Relaxed structures from a DFT study of the bcc W(110) / Pd3Si-terminated Fe2P-type Pd2Si(0001) junction

They can include metastable forms and reference structures, such as a clean host or a free molecule. Learned potentials proposed many of the starting structures, and made any amorphous part.

The stack (Pd88Si42W105), relaxed in r2SCAN under constraints:
235
Lattice="12.9565 0 0 6.2363 11.3535 0 0 0 36" pbc="T T F"
W 9.095 0.27 6.5
W 1.371 0.811 6.5
W 6.604 1.352 6.5
W 11.836 1.892 6.5
W 4.113 2.433 6.5
W 9.345 2.974 6.5
W 14.578 3.514 6.5
W 6.855 4.055 6.5
W 12.087 4.595 6.5
W 4.364 5.136 6.5
W 9.596 5.677 6.5
W 14.829 6.217 6.5
W 7.105 6.758 6.5
W 12.338 7.299 6.5
W 4.614 7.839 6.5
W 9.847 8.38 6.5
W 15.08 8.921 6.5
W 7.356 9.461 6.5
W 12.589 10.002 6.5
W 17.822 10.543 6.5
W 10.098 11.083 6.5
W 0 0 8.755
W 5.233 0.541 8.755
W 10.466 1.081 8.755
W 2.742 1.622 8.755
W 7.975 2.163 8.755
W 13.207 2.703 8.755
W 5.484 3.244 8.755
W 10.716 3.785 8.755
W 2.993 4.325 8.755
W 8.225 4.866 8.755
W 13.458 5.406 8.755
W 5.734 5.947 8.755
W 10.967 6.488 8.755
W 16.2 7.028 8.755
W 8.476 7.569 8.755
W 13.709 8.11 8.755
W 5.985 8.65 8.755
W 11.218 9.191 8.755
W 16.451 9.732 8.755
W 8.727 10.272 8.755
W 13.96 10.813 8.755
W 9.092 0.273 11.014
W 1.374 0.806 11.012
W 6.6 1.356 11.017
W 11.838 1.888 11.013
W 4.115 2.426 11.015
W 9.342 2.972 11.011
W 14.582 3.506 11.013
W 6.854 4.048 11.014
W 12.087 4.594 11.007
W 4.366 5.127 11.012
W 9.595 5.676 11.01
W 14.828 6.216 11.009
W 7.106 6.753 11.012
W 12.335 7.301 11.006
W 4.614 7.838 11.008
W 9.844 8.381 11.014
W 15.076 8.923 11.007
W 7.356 9.462 11.01
W 12.583 10.009 11.014
W 17.819 10.541 11.011
W 10.095 11.087 11.017
W 13.21 2.684 13.243
W 13.474 5.41 13.245
W 5.745 5.932 13.244
W 16.185 7.012 13.245
W 11.198 9.205 13.247
W 13.953 10.836 13.249
W 5.221 0.556 13.292
W 10.463 1.08 13.26
W 2.741 1.603 13.287
W 7.971 2.168 13.276
W 5.495 3.233 13.287
W 10.726 3.784 13.252
W 3.002 4.305 13.254
W 8.234 4.867 13.281
W 10.972 6.494 13.258
W 8.474 7.567 13.257
W 13.698 8.123 13.25
W 5.976 8.639 13.251
W 16.436 9.729 13.259
W 8.719 10.278 13.274
W 19.182 11.344 13.281
W 14.578 3.461 15.448
W 12.089 4.58 15.425
W 12.314 7.324 15.445
W 4.615 7.825 15.421
W 15.061 8.95 15.448
W 12.547 10.064 15.447
W 9.118 0.316 15.482
W 11.83 1.881 15.508
W 9.359 2.977 15.512
W 4.405 5.106 15.451
W 9.64 5.701 15.523
W 14.831 6.203 15.5
W 7.107 6.752 15.506
W 9.79 8.379 15.472
W 7.342 9.444 15.508
W 17.77 10.51 15.52
W 1.349 0.798 15.551
W 6.623 1.378 15.584
W 4.104 2.439 15.574
W 6.872 4.062 15.553
W 10.056 11.072 15.583
Si 13.548 4.891 17.438
Si 16.603 6.695 17.441
Si 13.35 8.686 17.434
Pd 10.714 3.831 17.618
Pd 2.968 4.352 17.642
Si 8.402 4.846 17.586
Pd 5.946 8.661 17.604
Si 6.159 11.186 17.569
Si 5.325 0.363 17.678
Pd 10.606 0.821 17.746
Pd 8.63 7.322 17.73
Pd 11.035 9.132 17.673
Pd 14.097 10.922 17.68
Pd 13.245 2.489 17.792
Pd 5.895 5.808 17.795
Pd 16.216 9.029 17.844
Pd 3.021 1.389 17.865
Pd 8.212 2.409 17.882
Pd 5.538 2.883 17.871
Pd 11.697 6.365 17.853
Pd 8.369 10.177 17.895
Pd 14.406 6.935 18.42
Si 9.144 0.866 19.729
Si 9.246 8.59 19.734
Pd 0.464 0.561 19.802
Pd 6.706 0.735 19.816
Pd 7.459 4.69 19.808
Pd 13.805 4.651 19.842
Pd 3.708 6.318 19.849
Pd 10.535 10.665 19.824
Pd 9.931 6.183 19.908
Pd 13.156 8.974 19.898
Pd 17.15 10.479 19.934
Pd 9.978 3.092 20.036
Pd 3.582 3.272 20.004
Pd 6.89 8.939 20.04
Si 12.329 2.774 20.062
Si 6.053 6.716 20.087
Si 12.272 6.671 20.234
Si 15.612 8.645 20.217
Si 2.758 1.08 20.259
Si 5.899 2.934 20.266
Pd 14.357 6.969 21.533
Pd 10.887 8.326 21.545
Pd 14.81 10.647 21.547
Si 9.134 4.714 21.628
Pd 11.676 4.723 21.632
Si 2.668 4.809 21.556
Pd 4.639 8.235 21.632
Si 5.881 10.46 21.632
Si 12.252 10.506 21.565
Pd 11.281 1.295 21.722
Pd 7.832 2.525 21.709
Pd 14.287 2.575 21.663
Pd 5.274 4.893 21.672
Pd 7.878 6.938 21.712
Pd 8.422 10.551 21.71
Pd 4.731 1.328 21.774
Pd 3.564 3.288 23.341
Pd 13.188 8.918 23.28
Pd 6.888 0.549 23.414
Pd 0.421 0.572 23.416
Si 9.274 0.948 23.417
Pd 10.049 3.231 23.374
Pd 7.467 4.743 23.41
Pd 13.936 4.781 23.352
Pd 10.038 6.247 23.361
Pd 3.51 6.274 23.352
Si 9.112 8.515 23.425
Pd 6.736 8.933 23.371
Pd 10.608 10.414 23.413
Pd 17.05 10.403 23.355
Si 2.801 0.973 23.493
Si 5.969 2.849 23.49
Si 12.441 2.853 23.463
Si 12.398 6.647 23.469
Si 5.92 6.658 23.459
Si 15.565 8.523 23.459
Pd 4.744 1.301 25.109
Pd 11.222 1.301 25.109
Pd 1.445 2.535 25.109
Pd 7.923 2.535 25.109
Si 2.71 4.736 25.109
Si 9.188 4.736 25.109
Pd 5.249 4.786 25.109
Pd 11.727 4.786 25.109
Pd 7.862 6.977 25.109
Pd 14.34 6.977 25.109
Pd 4.563 8.212 25.109
Pd 11.041 8.212 25.109
Si 5.828 10.413 25.109
Si 12.307 10.413 25.109
Pd 8.367 10.462 25.109
Pd 14.845 10.462 25.109
Pd 0.415 0.572 26.841
Pd 6.893 0.572 26.841
Si 2.798 0.952 26.841
Si 9.276 0.952 26.841
Si 5.986 2.838 26.841
Si 12.464 2.838 26.841
Pd 3.601 3.231 26.841
Pd 10.079 3.231 26.841
Pd 7.466 4.744 26.841
Pd 13.945 4.744 26.841
Pd 3.533 6.249 26.841
Pd 10.011 6.249 26.841
Si 5.916 6.629 26.841
Si 12.394 6.629 26.841
Si 9.104 8.515 26.841
Si 15.582 8.515 26.841
Pd 6.719 8.908 26.841
Pd 13.198 8.908 26.841
Pd 10.584 10.42 26.841
Pd 17.063 10.42 26.841
Pd 4.744 1.301 28.572
Pd 11.222 1.301 28.572
Pd 1.445 2.535 28.572
Pd 7.923 2.535 28.572
Si 2.71 4.736 28.572
Si 9.188 4.736 28.572
Pd 5.249 4.786 28.572
Pd 11.727 4.786 28.572
Pd 7.862 6.977 28.572
Pd 14.34 6.977 28.572
Pd 4.563 8.212 28.572
Pd 11.041 8.212 28.572
Si 5.828 10.413 28.572
Si 12.307 10.413 28.572
Pd 8.367 10.462 28.572
Pd 14.845 10.462 28.572

The stack (Pd88Si42W105), relaxed in r2SCAN under constraints:
235
Lattice="12.9565 0 0 6.2363 11.3535 0 0 0 36" pbc="T T F"
W 9.095 0.27 6.5
W 1.371 0.811 6.5
W 6.604 1.352 6.5
W 11.836 1.892 6.5
W 4.113 2.433 6.5
W 9.345 2.974 6.5
W 14.578 3.514 6.5
W 6.855 4.055 6.5
W 12.087 4.595 6.5
W 4.364 5.136 6.5
W 9.596 5.677 6.5
W 14.829 6.217 6.5
W 7.105 6.758 6.5
W 12.338 7.299 6.5
W 4.614 7.839 6.5
W 9.847 8.38 6.5
W 15.08 8.921 6.5
W 7.356 9.461 6.5
W 12.589 10.002 6.5
W 17.822 10.543 6.5
W 10.098 11.083 6.5
W 0 0 8.755
W 5.233 0.541 8.755
W 10.466 1.081 8.755
W 2.742 1.622 8.755
W 7.975 2.163 8.755
W 13.207 2.703 8.755
W 5.484 3.244 8.755
W 10.716 3.785 8.755
W 2.993 4.325 8.755
W 8.225 4.866 8.755
W 13.458 5.406 8.755
W 5.734 5.947 8.755
W 10.967 6.488 8.755
W 16.2 7.028 8.755
W 8.476 7.569 8.755
W 13.709 8.11 8.755
W 5.985 8.65 8.755
W 11.218 9.191 8.755
W 16.451 9.732 8.755
W 8.727 10.272 8.755
W 13.96 10.813 8.755
W 9.097 0.263 11.017
W 1.363 0.808 11.003
W 6.605 1.347 10.999
W 11.833 1.887 11.013
W 4.108 2.437 11.008
W 9.348 2.973 11.007
W 14.574 3.519 11.011
W 6.854 4.061 11.009
W 12.089 4.595 11.007
W 4.357 5.147 11.018
W 9.594 5.677 11.01
W 14.827 6.225 11.017
W 7.098 6.764 11.018
W 12.337 7.298 11.013
W 4.607 7.841 11.024
W 9.842 8.378 11.007
W 15.082 8.914 11.023
W 7.348 9.457 11.014
W 12.594 9.994 11.011
W 17.819 10.537 11.023
W 10.094 11.078 10.997
W 5.231 0.516 13.229
W 2.744 1.623 13.224
W 7.988 2.158 13.235
W 5.482 3.25 13.23
W 8.218 4.876 13.249
W 10.959 6.485 13.247
W 0 0 13.265
W 10.475 1.071 13.27
W 13.207 2.698 13.258
W 10.715 3.777 13.254
W 2.975 4.353 13.261
W 13.461 5.424 13.267
W 5.716 5.964 13.279
W 16.182 7.041 13.337
W 8.469 7.569 13.268
W 13.705 8.108 13.29
W 5.962 8.647 13.294
W 11.217 9.19 13.251
W 16.447 9.728 13.294
W 8.728 10.272 13.252
W 13.967 10.791 13.268
W 6.589 1.285 15.349
W 4.097 2.41 15.377
W 9.343 2.985 15.445
W 14.578 3.528 15.45
W 12.13 4.636 15.429
W 9.119 0.274 15.542
W 1.42 0.809 15.483
W 6.888 4.09 15.469
W 4.323 5.132 15.51
W 9.567 5.684 15.514
W 7.077 6.755 15.51
W 12.312 7.303 15.477
W 9.896 8.395 15.471
W 7.296 9.451 15.463
W 17.791 10.522 15.508
W 10.098 11.09 15.515
W 11.827 1.836 15.565
W 15.033 8.953 15.596
W 12.546 9.964 15.559
W 14.8 6.236 15.682
W 4.552 7.819 15.666
Si 7.636 2.28 17.356
Si 5.279 3.625 17.405
Si 11.017 3.646 17.398
Si 13.494 2.287 17.516
Si 8.708 9.738 17.473
Pd 5.253 1.334 17.642
Pd 8.691 7.339 17.607
Pd 11.197 6.104 17.714
Pd 6.245 11.279 17.683
Pd 2.923 3.204 17.833
Pd 6.231 5.715 17.837
Pd 13.208 8.141 17.805
Pd 6.155 8.508 17.792
Pd 11.083 9.874 17.841
Pd 13.834 11.132 17.76
Pd 9.887 1.573 17.862
Pd 8.722 4.395 17.94
Pd 13.556 4.68 17.932
Si 15.553 7.942 17.91
Pd 16.594 10.101 17.908
Pd 3.527 5.828 18.023
Pd 2.682 0.563 18.214
Pd 7.595 2.229 19.753
Pd 4.97 3.798 19.78
Pd 11.328 3.839 19.764
Pd 10.603 7.93 19.759
Pd 17.143 7.929 19.82
Pd 8.072 9.552 19.79
Si 5.611 9.886 19.787
Si 9.177 0.302 19.924
Pd 11.517 0.799 19.858
Pd 14.055 2.268 19.862
Si 12.212 6.151 19.937
Pd 14.543 6.528 19.872
Pd 14.598 9.43 19.896
Si 2.505 4.293 19.975
Pd 8.088 6.361 19.99
Si 12.236 9.765 19.964
Pd 4.956 0.632 20.111
Si 5.718 6.116 20.148
Si 9.002 4.174 20.334
Si 2.615 0.393 20.596
Si 5.857 2.275 21.544
Si 12.266 2.298 21.541
Si 8.952 7.964 21.537
Pd 7.275 0.077 21.613
Pd 9.756 2.194 21.581
Pd 3.291 2.49 21.611
Pd 13.47 4.509 21.563
Pd 3.756 5.694 21.615
Pd 10.372 5.781 21.624
Pd 12.84 7.97 21.624
Si 15.438 7.956 21.606
Pd 6.403 8.059 21.571
Pd 16.771 10.117 21.62
Pd 6.744 11.282 21.629
Pd 6.982 4.457 21.655
Pd 10.263 10.013 21.676
Pd 4.983 0.776 23.285
Pd 7.537 2.276 23.348
Pd 13.999 2.252 23.293
Pd 11.384 3.762 23.335
Pd 14.577 6.442 23.335
Pd 8.108 6.453 23.287
Pd 14.541 9.448 23.35
Si 9.088 0.375 23.407
Pd 11.455 0.789 23.357
Pd 4.932 3.784 23.39
Si 2.521 4.178 23.423
Si 9.009 4.181 23.444
Si 12.211 6.047 23.423
Si 5.733 6.064 23.428
Pd 10.647 7.919 23.398
Pd 17.136 7.914 23.356
Pd 8.055 9.457 23.353
Si 5.643 9.839 23.435
Si 12.151 9.846 23.4
Si 2.608 0.379 23.466
Pd 0.656 0.035 25.082
Pd 7.135 0.035 25.082
Pd 3.269 2.226 25.082
Pd 9.747 2.226 25.082
Si 5.808 2.275 25.082
Si 12.286 2.275 25.082
Pd 7.073 4.477 25.082
Pd 13.552 4.477 25.082
Pd 3.774 5.711 25.082
Pd 10.253 5.711 25.082
Pd 6.387 7.903 25.082
Pd 12.866 7.903 25.082
Si 8.926 7.952 25.082
Si 15.404 7.952 25.082
Pd 10.191 10.153 25.082
Pd 16.67 10.153 25.082
Si 2.602 0.383 26.813
Si 9.08 0.383 26.813
Pd 4.986 0.763 26.813
Pd 11.464 0.763 26.813
Pd 7.53 2.268 26.813
Pd 14.008 2.268 26.813
Pd 4.917 3.781 26.813
Pd 11.395 3.781 26.813
Si 2.533 4.174 26.813
Si 9.011 4.174 26.813
Si 5.72 6.059 26.813
Si 12.198 6.059 26.813
Pd 8.104 6.44 26.813
Pd 14.582 6.44 26.813
Pd 10.648 7.945 26.813
Pd 17.127 7.945 26.813
Pd 8.035 9.458 26.813
Pd 14.513 9.458 26.813
Si 5.651 9.851 26.813
Si 12.129 9.851 26.813
Pd 0.656 0.035 28.544
Pd 7.135 0.035 28.544
Pd 3.269 2.226 28.544
Pd 9.747 2.226 28.544
Si 5.808 2.275 28.544
Si 12.286 2.275 28.544
Pd 7.073 4.477 28.544
Pd 13.552 4.477 28.544
Pd 3.774 5.711 28.544
Pd 10.253 5.711 28.544
Pd 6.387 7.903 28.544
Pd 12.866 7.903 28.544
Si 8.926 7.952 28.544
Si 15.404 7.952 28.544
Pd 10.191 10.153 28.544
Pd 16.67 10.153 28.544

The stack (Pd88Si42W105), relaxed in r2SCAN under constraints:
235
Lattice="12.9565 0 0 6.2363 11.3535 0 0 0 36" pbc="T T F"
W 9.095 0.27 6.5
W 1.371 0.811 6.5
W 6.604 1.352 6.5
W 11.836 1.892 6.5
W 4.113 2.433 6.5
W 9.345 2.974 6.5
W 14.578 3.514 6.5
W 6.855 4.055 6.5
W 12.087 4.595 6.5
W 4.364 5.136 6.5
W 9.596 5.677 6.5
W 14.829 6.217 6.5
W 7.105 6.758 6.5
W 12.338 7.299 6.5
W 4.614 7.839 6.5
W 9.847 8.38 6.5
W 15.08 8.921 6.5
W 7.356 9.461 6.5
W 12.589 10.002 6.5
W 17.822 10.543 6.5
W 10.098 11.083 6.5
W 0 0 8.755
W 5.233 0.541 8.755
W 10.466 1.081 8.755
W 2.742 1.622 8.755
W 7.975 2.163 8.755
W 13.207 2.703 8.755
W 5.484 3.244 8.755
W 10.716 3.785 8.755
W 2.993 4.325 8.755
W 8.225 4.866 8.755
W 13.458 5.406 8.755
W 5.734 5.947 8.755
W 10.967 6.488 8.755
W 16.2 7.028 8.755
W 8.476 7.569 8.755
W 13.709 8.11 8.755
W 5.985 8.65 8.755
W 11.218 9.191 8.755
W 16.451 9.732 8.755
W 8.727 10.272 8.755
W 13.96 10.813 8.755
W 9.099 0.266 11.021
W 1.367 0.797 11.004
W 6.6 1.351 11.001
W 11.835 1.883 11.016
W 4.112 2.432 10.996
W 9.342 2.972 11.015
W 14.578 3.513 11.006
W 6.857 4.063 11.012
W 12.086 4.597 11.001
W 4.366 5.14 11.009
W 9.595 5.682 11.012
W 14.835 6.223 10.997
W 7.103 6.766 11.032
W 12.337 7.302 11.01
W 4.622 7.845 11.026
W 9.843 8.38 11.014
W 15.086 8.921 11.013
W 7.354 9.456 11.028
W 12.589 10.001 11.003
W 17.824 10.533 11.03
W 10.094 11.076 11.01
W 5.225 0.531 13.237
W 2.738 1.609 13.234
W 13.204 2.686 13.219
W 5.479 3.248 13.243
W 10.716 3.787 13.245
W 2.989 4.329 13.219
W 13.458 5.408 13.234
W 13.713 8.105 13.243
W 13.964 10.814 13.24
W 10.465 1.068 13.293
W 7.97 2.162 13.256
W 8.225 4.878 13.276
W 5.734 5.956 13.281
W 10.97 6.495 13.258
W 16.227 7.035 13.259
W 8.477 7.572 13.291
W 11.216 9.189 13.259
W 16.466 9.727 13.31
W 8.717 10.25 13.28
W 6.228 11.323 13.291
W 5.987 8.646 13.369
W 1.357 0.762 15.43
W 4.051 2.429 15.412
W 9.315 2.967 15.448
W 12.127 4.591 15.44
W 14.918 6.221 15.408
W 15.111 8.913 15.448
W 9.015 0.261 15.526
W 6.559 1.305 15.463
W 11.882 1.918 15.481
W 14.54 3.492 15.467
W 6.856 4.061 15.48
W 4.385 5.14 15.478
W 9.654 5.709 15.511
W 12.331 7.316 15.545
W 9.854 8.384 15.508
W 12.586 10.004 15.452
W 10.089 11.04 15.522
W 7.142 6.729 15.6
W 4.641 7.845 15.682
W 7.321 9.423 15.677
W 17.809 10.581 15.669
Si 5.41 3.209 17.408
Si 10.757 3.564 17.41
Si 13.619 5.704 17.4
Si 2.488 1.753 17.453
Si 13.608 8.461 17.498
Pd 10.268 1.282 17.606
Pd 7.622 2.37 17.641
Pd 4.834 0.95 17.658
Pd 2.931 4.266 17.708
Pd 11.253 9.229 17.712
Pd 13.018 0.747 17.776
Pd 8.66 4.769 17.758
Pd 11.274 5.842 17.831
Pd 16.003 9.935 17.753
Pd 5.459 5.537 17.906
Pd 15.717 7.168 17.905
Pd 9.043 7.544 17.89
Pd 8.696 10.607 17.898
Pd 13.533 10.995 17.856
Pd 13.143 3.432 18.015
Si 6.704 7.548 17.981
Pd 5.634 9.565 18.082
Pd 4.582 3.25 19.702
Pd 1.913 1.78 19.771
Pd 10.948 3.26 19.827
Si 7.012 3.512 19.829
Si 3.584 5.525 19.837
Pd 14.07 5.768 19.777
Pd 14.061 8.904 19.789
Si 9.915 9.211 19.825
Pd 11.044 0.136 19.88
Pd 7.525 5.873 19.938
Pd 5.012 7.444 19.856
Pd 11.521 7.469 19.914
Pd 7.59 8.848 19.937
Si 6.697 11.086 19.941
Pd 8.474 1.53 19.955
Si 9.926 5.589 19.953
Si 16.464 9.26 20.039
Pd 4.488 0.068 20.072
Si 13.108 11.155 20.204
Si 13.301 3.577 20.432
Si 3.645 1.767 21.529
Pd 6.176 1.863 21.543
Pd 12.683 1.584 21.62
Si 10.174 1.658 21.571
Pd 8.821 3.923 21.587
Pd 2.487 4.008 21.56
Pd 5.322 5.204 21.626
Pd 11.872 5.224 21.58
Pd 15.73 7.332 21.556
Si 6.702 7.371 21.636
Pd 9.281 7.387 21.647
Si 13.24 7.364 21.556
Pd 8.449 10.923 21.649
Pd 5.46 9.621 21.678
Pd 11.964 9.575 21.706
Pd 15.18 10.723 21.666
Pd 4.516 0.201 23.286
Pd 8.396 1.661 23.297
Pd 1.938 1.751 23.333
Pd 10.955 3.183 23.31
Pd 7.609 5.83 23.326
Pd 14.097 5.829 23.311
Pd 11.008 0.186 23.38
Pd 4.477 3.173 23.37
Si 6.856 3.557 23.379
Si 3.546 5.457 23.428
Si 10.004 5.463 23.399
Pd 5.01 7.376 23.366
Pd 11.518 7.352 23.362
Pd 14.074 8.82 23.362
Pd 7.588 8.855 23.37
Si 16.442 9.248 23.411
Si 9.968 9.257 23.351
Si 13.143 11.115 23.421
Si 13.315 3.574 23.488
Si 6.688 11.139 23.453
Si 3.637 1.671 25.08
Pd 6.176 1.721 25.08
Si 10.115 1.671 25.08
Pd 12.654 1.721 25.08
Pd 2.311 3.912 25.08
Pd 8.789 3.912 25.08
Pd 5.49 5.147 25.08
Pd 11.968 5.147 25.08
Si 6.755 7.348 25.08
Si 13.233 7.348 25.08
Pd 9.294 7.397 25.08
Pd 15.772 7.397 25.08
Pd 5.429 9.589 25.08
Pd 11.907 9.589 25.08
Pd 8.608 10.824 25.08
Pd 15.086 10.824 25.08
Pd 4.528 0.166 26.811
Pd 11.006 0.166 26.811
Pd 1.915 1.678 26.811
Pd 8.393 1.678 26.811
Pd 4.46 3.184 26.811
Pd 10.938 3.184 26.811
Si 6.843 3.564 26.811
Si 13.321 3.564 26.811
Si 3.552 5.45 26.811
Si 10.031 5.45 26.811
Pd 7.646 5.843 26.811
Pd 14.124 5.843 26.811
Pd 5.033 7.355 26.811
Pd 11.511 7.355 26.811
Pd 7.578 8.861 26.811
Pd 14.056 8.861 26.811
Si 9.961 9.241 26.811
Si 16.439 9.241 26.811
Si 6.671 11.126 26.811
Si 13.149 11.126 26.811
Si 3.637 1.671 28.543
Pd 6.176 1.721 28.543
Si 10.115 1.671 28.543
Pd 12.654 1.721 28.543
Pd 2.311 3.912 28.543
Pd 8.789 3.912 28.543
Pd 5.49 5.147 28.543
Pd 11.968 5.147 28.543
Si 6.755 7.348 28.543
Si 13.233 7.348 28.543
Pd 9.294 7.397 28.543
Pd 15.772 7.397 28.543
Pd 5.429 9.589 28.543
Pd 11.907 9.589 28.543
Pd 8.608 10.824 28.543
Pd 15.086 10.824 28.543

The stack (Pd86Si41W105), relaxed in r2SCAN under constraints:
232
Lattice="12.9565 0 0 6.2363 11.3535 0 0 0 36" pbc="T T F"
W 9.095 0.27 6.5
W 1.371 0.811 6.5
W 6.604 1.352 6.5
W 11.836 1.892 6.5
W 4.113 2.433 6.5
W 9.345 2.974 6.5
W 14.578 3.514 6.5
W 6.855 4.055 6.5
W 12.087 4.595 6.5
W 4.364 5.136 6.5
W 9.596 5.677 6.5
W 14.829 6.217 6.5
W 7.105 6.758 6.5
W 12.338 7.299 6.5
W 4.614 7.839 6.5
W 9.847 8.38 6.5
W 15.08 8.921 6.5
W 7.356 9.461 6.5
W 12.589 10.002 6.5
W 17.822 10.543 6.5
W 10.098 11.083 6.5
W 0 0 8.755
W 5.233 0.541 8.755
W 10.466 1.081 8.755
W 2.742 1.622 8.755
W 7.975 2.163 8.755
W 13.207 2.703 8.755
W 5.484 3.244 8.755
W 10.716 3.785 8.755
W 2.993 4.325 8.755
W 8.225 4.866 8.755
W 13.458 5.406 8.755
W 5.734 5.947 8.755
W 10.967 6.488 8.755
W 16.2 7.028 8.755
W 8.476 7.569 8.755
W 13.709 8.11 8.755
W 5.985 8.65 8.755
W 11.218 9.191 8.755
W 16.451 9.732 8.755
W 8.727 10.272 8.755
W 13.96 10.813 8.755
W 9.095 0.264 11.011
W 1.37 0.817 11.007
W 6.602 1.356 10.998
W 11.837 1.891 11.002
W 4.113 2.444 11.016
W 9.345 2.978 11.001
W 14.578 3.525 11.021
W 6.845 4.061 11.016
W 12.092 4.6 11.005
W 4.36 5.144 11.026
W 9.592 5.68 11.006
W 14.834 6.217 11.032
W 7.097 6.764 11.021
W 12.348 7.292 11.014
W 4.614 7.836 11.033
W 9.849 8.379 11.002
W 15.086 8.911 11.019
W 7.351 9.46 11.006
W 12.595 9.999 11.012
W 17.823 10.531 11.014
W 10.095 11.087 11
W 5.228 0.551 13.241
W 10.468 1.064 13.223
W 7.971 2.172 13.24
W 10.713 3.787 13.228
W 11.231 9.181 13.222
W 8.73 10.278 13.229
W 13.969 10.798 13.245
W 2.74 1.645 13.251
W 13.206 2.712 13.251
W 5.473 3.267 13.273
W 2.988 4.332 13.302
W 8.209 4.881 13.25
W 13.45 5.403 13.315
W 5.73 5.955 13.304
W 10.97 6.488 13.253
W 16.202 7.027 13.311
W 8.47 7.575 13.251
W 13.715 8.093 13.292
W 5.995 8.657 13.314
W 16.465 9.721 13.292
W 6.238 11.352 13.253
W 6.597 1.367 15.396
W 11.818 1.872 15.44
W 9.384 2.976 15.392
W 9.875 8.387 15.441
W 10.081 11.051 15.393
W 9.132 0.242 15.466
W 1.392 0.847 15.466
W 14.536 3.526 15.537
W 11.996 4.546 15.513
W 9.556 5.676 15.465
W 7.116 6.801 15.539
W 12.324 7.293 15.542
W 15.072 8.936 15.532
W 7.448 9.518 15.515
W 12.601 9.959 15.464
W 17.838 10.551 15.543
W 4.073 2.455 15.56
W 6.858 4.101 15.56
W 4.376 5.121 15.562
W 14.821 6.214 15.6
W 4.622 7.848 15.6
Si 5.26 0.427 17.297
Si 8.067 2.087 17.297
Pd 13.14 2.554 17.648
Si 10.814 6.205 17.57
Pd 8.643 7.557 17.649
Pd 13.806 11.079 17.6
Si 6.567 11.352 17.575
Pd 10.398 1.313 17.662
Pd 2.942 4.179 17.718
Pd 13.156 5.394 17.705
Pd 5.892 5.92 17.721
Si 16.352 6.772 17.659
Pd 6.143 8.908 17.704
Pd 11.058 9.361 17.66
Pd 3.024 1.125 17.77
Pd 5.736 2.828 17.839
Pd 8.532 4.382 17.772
Pd 13.855 8.067 17.789
Pd 16.422 9.592 17.788
Pd 11.147 4.512 19.483
Pd 7.881 10.241 19.485
Pd 11.996 0.268 19.634
Pd 5.376 0.398 19.632
Pd 8.032 1.965 19.632
Pd 11.193 7.456 19.634
Si 13.603 4.084 19.716
Pd 15.083 6.114 19.66
Pd 4.582 7.565 19.659
Si 7.072 7.89 19.722
Si 3.86 2.346 19.836
Si 7.052 4.233 19.833
Pd 1.539 1.853 19.886
Si 10.47 2.247 19.88
Pd 4.704 4.559 19.855
Pd 8.595 6.036 19.89
Si 10.196 9.749 19.872
Pd 14.38 10.099 19.921
Si 13.504 7.906 20.158
Si 16.726 9.813 20.156
Si 0.759 0.232 21.406
Pd 3.267 0.242 21.435
Si 7.163 0.404 21.357
Pd 9.755 0.503 21.428
Pd 5.887 2.571 21.441
Pd 12.326 2.616 21.439
Pd 9.176 3.744 21.433
Si 10.397 5.933 21.404
Pd 12.872 5.879 21.417
Pd 8.991 8.308 21.441
Pd 5.846 9.392 21.419
Pd 12.063 9.534 21.429
Pd 2.485 3.899 21.478
Si 3.814 6.061 21.46
Pd 6.348 6.182 21.481
Pd 15.499 8.214 21.599
Pd 11.977 0.315 23.137
Pd 1.551 1.813 23.132
Pd 8.629 6.003 23.131
Pd 11.163 7.494 23.138
Pd 14.307 10.223 23.127
Pd 5.488 0.355 23.176
Pd 8.016 1.848 23.177
Si 3.926 2.228 23.202
Si 7.122 4.121 23.2
Pd 4.732 4.506 23.158
Pd 11.218 4.505 23.222
Pd 15.061 6.021 23.232
Pd 4.673 7.539 23.233
Pd 7.851 10.177 23.223
Si 10.412 2.227 23.269
Si 13.606 4.089 23.269
Si 7.069 7.886 23.266
Si 13.523 7.924 23.301
Si 10.239 9.789 23.269
Si 16.702 9.806 23.301
Si 0.731 0.328 24.917
Si 7.209 0.328 24.917
Pd 3.27 0.377 24.917
Pd 9.748 0.377 24.917
Pd 5.883 2.569 24.917
Pd 12.361 2.569 24.917
Pd 2.584 3.804 24.917
Pd 9.062 3.804 24.917
Si 3.849 6.005 24.917
Si 10.327 6.005 24.917
Pd 6.388 6.054 24.917
Pd 12.866 6.054 24.917
Pd 9.001 8.246 24.917
Pd 15.479 8.246 24.917
Pd 5.702 9.48 24.917
Pd 12.18 9.48 24.917
Pd 5.487 0.335 26.648
Pd 11.965 0.335 26.648
Pd 1.553 1.841 26.648
Pd 8.032 1.841 26.648
Si 3.937 2.221 26.648
Si 10.415 2.221 26.648
Si 7.124 4.106 26.648
Si 13.603 4.106 26.648
Pd 4.74 4.499 26.648
Pd 11.218 4.499 26.648
Pd 8.605 6.012 26.648
Pd 15.083 6.012 26.648
Pd 4.671 7.517 26.648
Pd 11.15 7.517 26.648
Si 7.055 7.898 26.648
Si 13.533 7.898 26.648
Si 10.242 9.783 26.648
Si 16.721 9.783 26.648
Pd 7.858 10.176 26.648
Pd 14.336 10.176 26.648
Si 0.731 0.328 28.379
Si 7.209 0.328 28.379
Pd 3.27 0.377 28.379
Pd 9.748 0.377 28.379
Pd 5.883 2.569 28.379
Pd 12.361 2.569 28.379
Pd 2.584 3.804 28.379
Pd 9.062 3.804 28.379
Si 3.849 6.005 28.379
Si 10.327 6.005 28.379
Pd 6.388 6.054 28.379
Pd 12.866 6.054 28.379
Pd 9.001 8.246 28.379
Pd 15.479 8.246 28.379
Pd 5.702 9.48 28.379
Pd 12.18 9.48 28.379
